Relaxed crystal structures

N2S3Cl2 (P1), relaxed in r2SCAN+D4:
{"group": "P1", "cell": {"a": 6.158, "b": 7.909, "c": 4.467, "alpha": 53.5, "beta": 71.44, "gamma": 73}, "sites": [["S", "1a", 0.809, 0, 0], ["S", "1a", 0.1201, -0.0603, 0.1831], ["S", "1a", 0.8978, 0.3498, -0.0839], ["N", "1a", 0.7502, 0.2431, -0.1626], ["N", "1a", 0.0781, 0.1638, 0.1438], ["Cl", "1a", 0.5664, 0.8371, 0.5482], ["Cl", "1a", 0.0954, 0.5669, 1.2164]]}

S2O3Cl4 (P-1), relaxed in r2SCAN+D4:
{"group": "P-1", "cell": {"a": 6.171, "b": 6.797, "c": 9.679, "alpha": 88.92, "beta": 83.63, "gamma": 87.48}, "sites": [["S", "2i", 0.2256, 0.0198, 0.2418], ["S", "2i", 0.7918, 0.2318, 0.0513], ["Cl", "2i", 0.2381, 0.2832, 0.337], ["Cl", "2i", 0.4163, 0.8471, 0.3614], ["Cl", "2i", 0.9367, 0.9291, 0.3272], ["Cl", "2i", 0.7129, 0.5004, 0.1436], ["O", "2i", 1.0186, 0.1912, 0.0761], ["O", "2i", 0.7699, 0.2732, 0.9052], ["O", "2i", 0.6368, 0.0992, 0.1197]]}

NH3S2Cl2 (P1), relaxed in r2SCAN+D4:
{"group": "P1", "cell": {"a": 6.532, "b": 6.145, "c": 5.206, "alpha": 104.73, "beta": 77.07, "gamma": 53.89}, "sites": [["S", "1a", -0.0477, -0.0715, 0.3433], ["S", "1a", 1, 0, 0], ["Cl", "1a", 0.7919, 0.6535, -0.226], ["Cl", "1a", 0.3628, 0.5259, 0.2208], ["N", "1a", 0.099, 0.2229, 0.0711], ["H", "1a", 0.0231, 0.3599, -0.0306], ["H", "1a", -0.0012, 0.3665, 0.3047], ["H", "1a", 0.3221, 0.0698, 0.9783]]}

S3O4Cl6 (C2), relaxed in r2SCAN+D4:
{"group": "C2", "cell": {"a": 9.559, "b": 6.01, "c": 12.508, "beta": 120.69}, "sites": [["S", "2a", 0, 0, 0], ["S", "4c", -0.1175, -0.191, 0.7515], ["O", "4c", 0.0683, 0.1212, 0.938], ["O", "4c", 0.866, 0.8437, 0.9043], ["Cl", "4c", 0.18, 0.1207, 0.6856], ["Cl", "4c", 0.8851, 0.7922, 0.5755], ["Cl", "4c", 1.0664, 0.5971, 0.8392]]}

S2O3Cl4 (P1), no spin, relaxed in r2SCAN+D4:
{"group": "P1", "cell": {"a": 5.86, "b": 5.826, "c": 7.281, "alpha": 56.8, "beta": 97.56, "gamma": 77.32}, "sites": [["S", "1a", 0, 0, 0], ["S", "1a", 0.5859, -0.1897, 0.6948], ["Cl", "1a", -0.2324, 0.7995, 0.4854], ["Cl", "1a", 0.3981, 0.5425, 0.7422], ["Cl", "1a", 0.3214, 0.2026, 0.4731], ["Cl", "1a", 0.3877, 0.8529, 0.0566], ["O", "1a", -0.1042, 1.0709, 0.7762], ["O", "1a", 0.9646, 0.2449, 1.0111], ["O", "1a", 0.9718, 0.7439, 0.1934]]}

HS2O3Cl3 (P1), no spin, relaxed in r2SCAN+D4:
{"group": "P1", "cell": {"a": 5.098, "b": 5.804, "c": 7.268, "alpha": 62.88, "beta": 82.3, "gamma": 67.67}, "sites": [["S", "1a", 0, 0, 0], ["S", "1a", 0.2743, -0.1102, 0.6227], ["Cl", "1a", 0.4607, 0.6207, 0.4906], ["Cl", "1a", 0.6234, 0.83, 0.764], ["Cl", "1a", 0.1934, 0.2477, 0.3655], ["H", "1a", 0.2312, 0.9697, 0.0934], ["O", "1a", 0.04, 0.7203, 1.0313], ["O", "1a", 1.0242, 0.1758, 0.7771], ["O", "1a", 0.7543, 1.1316, 0.0883]]}

HS2O3Cl3 (P-1), relaxed in r2SCAN+D4:
{"group": "P-1", "cell": {"a": 5.809, "b": 5.874, "c": 9.537, "alpha": 85.01, "beta": 88.31, "gamma": 91.57}, "sites": [["S", "2i", 0.217, -0.007, 0.2364], ["S", "2i", 0.7311, 0.3039, 0.0665], ["Cl", "2i", 0.1268, 0.2285, 0.3739], ["Cl", "2i", 0.4131, 0.8004, 0.3705], ["Cl", "2i", 0.9325, 0.7872, 0.2537], ["H", "2i", 0.7367, 0.5343, 0.0527], ["O", "2i", -0.0273, 0.2398, 0.0706], ["O", "2i", 0.6177, 0.2394, 0.939], ["O", "2i", 0.5974, 0.2368, 0.1963]]}

S2O3Cl3 (P-1), no spin, relaxed in r2SCAN+D4:
{"group": "P-1", "cell": {"a": 5.893, "b": 6.254, "c": 11.817, "alpha": 80.9, "beta": 61.69, "gamma": 104.93}, "sites": [["S", "2i", 0.1955, 0.1494, 0.9473], ["S", "2i", 0.1287, 1.0088, 0.2389], ["O", "2i", 0.1716, 0.2585, 0.0526], ["O", "2i", 1.1965, 0.2966, 0.8381], ["O", "2i", 0.407, 0.0504, 0.9051], ["Cl", "2i", 0.3969, 0.2931, 0.2283], ["Cl", "2i", 0.071, 0.7584, 0.4001], ["Cl", "2i", 0.7642, 1.0492, 0.3447]]}

HS2O3Cl3 (P-1), relaxed in r2SCAN+D4:
{"group": "P-1", "cell": {"a": 5.302, "b": 6.067, "c": 12.366, "alpha": 91.62, "beta": 104.72, "gamma": 64.29}, "sites": [["S", "2i", 1.1218, 0.745, 0.8946], ["S", "2i", 0.348, 0.464, 0.7093], ["Cl", "2i", 0.4998, 0.1346, 0.6273], ["Cl", "2i", 0.7375, 0.4435, 0.7895], ["Cl", "2i", 0.2149, 0.6901, 0.5681], ["H", "2i", 0.3209, 0.7973, 0.9675], ["O", "2i", 1.214, 0.4819, 0.9149], ["O", "2i", 1.1536, 0.7956, 0.7802], ["O", "2i", 0.8388, -0.0906, 0.9054]]}

S2O3Cl4 (P-1), no spin, relaxed in r2SCAN+D4:
{"group": "P-1", "cell": {"a": 6.058, "b": 7.556, "c": 9.585, "alpha": 78.09, "beta": 109.84, "gamma": 88.51}, "sites": [["S", "2i", 0.4528, 0.6974, 0.7131], ["S", "2i", 1.0618, 0.2911, 0.6827], ["Cl", "2i", 0.8692, 0.0828, 0.7033], ["Cl", "2i", 0.2983, 0.2549, 0.8932], ["Cl", "2i", 0.7528, 0.786, 0.4353], ["Cl", "2i", 0.749, 0.5019, 0.8313], ["O", "2i", 0.2847, 0.6006, 0.6163], ["O", "2i", 0.5479, 0.8397, 0.6309], ["O", "2i", 0.3871, 0.744, 0.8332]]}

HS2O4Cl3 (P-1), relaxed in r2SCAN+rVV10:
{"group": "P-1", "cell": {"a": 5.407, "b": 5.759, "c": 12.388, "alpha": 87.83, "beta": 99.82, "gamma": 67.9}, "sites": [["S", "2i", 0.0746, 0.7437, 0.8771], ["S", "2i", 0.303, 0.4654, 0.6965], ["Cl", "2i", 0.4684, 0.1214, 0.6274], ["Cl", "2i", 0.6598, 0.4729, 0.7698], ["Cl", "2i", 0.1924, 0.6897, 0.5517], ["O", "2i", 0.1122, 0.4801, 0.8892], ["O", "2i", 0.1042, 0.8093, 0.7619], ["O", "2i", 0.8214, 0.9235, 0.8985], ["O", "2i", 0.3167, 0.7714, 0.9541], ["H", "2i", 0.2567, 0.8985, 0.0073]]}

HS2O3Cl3 (P1), relaxed in r2SCAN+rVV10:
{"group": "P1", "cell": {"a": 5.063, "b": 5.714, "c": 7.214, "alpha": 63.34, "beta": 81.72, "gamma": 67.58}, "sites": [["S", "1a", 0, 0, 0], ["S", "1a", 0.2752, 0.8863, 0.6188], ["Cl", "1a", 0.4672, 0.6141, 0.483], ["Cl", "1a", 0.6256, 0.8312, 0.7573], ["Cl", "1a", 0.1899, 0.2468, 0.3618], ["H", "1a", 0.2344, 0.9699, 0.0907], ["O", "1a", 0.0387, 0.7172, 0.0297], ["O", "1a", 0.0229, 0.1774, 0.776], ["O", "1a", 0.7537, 0.1329, 0.0926]]}

HS2O3Cl3 (P1), relaxed in r2SCAN+rVV10:
{"group": "P1", "cell": {"a": 5.045, "b": 5.74, "c": 6.917, "alpha": 111.08, "beta": 99.89, "gamma": 67.57}, "sites": [["S", "1a", 0, 0, 0], ["S", "1a", 0.2717, 0.5074, 0.62], ["Cl", "1a", 0.4606, 0.1009, 0.4857], ["Cl", "1a", 0.6254, 0.5882, 0.7594], ["Cl", "1a", 0.1889, 0.6096, 0.3627], ["H", "1a", 0.2348, 0.0624, 0.0907], ["O", "1a", 0.0416, 0.7477, 0.0302], ["O", "1a", 0.0209, 0.9535, 0.7761], ["O", "1a", 0.7523, 0.2231, 0.0919]]}

HS2O3Cl3 (P1), relaxed in r2SCAN+rVV10:
{"group": "P1", "cell": {"a": 7.215, "b": 5.062, "c": 6.019, "alpha": 61.41, "beta": 107.81, "gamma": 81.77}, "sites": [["H", "1a", 0.9092, 0.7955, 0.9701], ["S", "1a", 0, 0, 0], ["S", "1a", 0.381, 0.8388, 0.8864], ["Cl", "1a", 0.2423, 0.5436, 0.8309], ["Cl", "1a", 0.5166, 0.9194, 0.6143], ["Cl", "1a", 0.6381, 0.5633, 0.2469], ["O", "1a", 0.224, 0.8, 0.1774], ["O", "1a", 0.9075, 0.1138, 0.1327], ["O", "1a", 0.9703, 0.2436, 0.7173]]}

HS2O3Cl3 (P1), relaxed in r2SCAN+D4:
{"group": "P1", "cell": {"a": 5.097, "b": 5.803, "c": 7.269, "alpha": 62.88, "beta": 82.29, "gamma": 67.69}, "sites": [["S", "1a", 0, 0, 0], ["S", "1a", 0.2742, 0.8898, 0.6227], ["Cl", "1a", 0.4606, 0.6207, 0.4906], ["Cl", "1a", 0.6233, 0.8301, 0.7639], ["Cl", "1a", 0.1933, 0.2477, 0.3655], ["H", "1a", 0.2313, 0.9697, 0.0933], ["O", "1a", 0.0399, 0.7202, 0.0313], ["O", "1a", 0.0241, 0.1759, 0.7771], ["O", "1a", 0.7544, 0.1315, 0.0884]]}
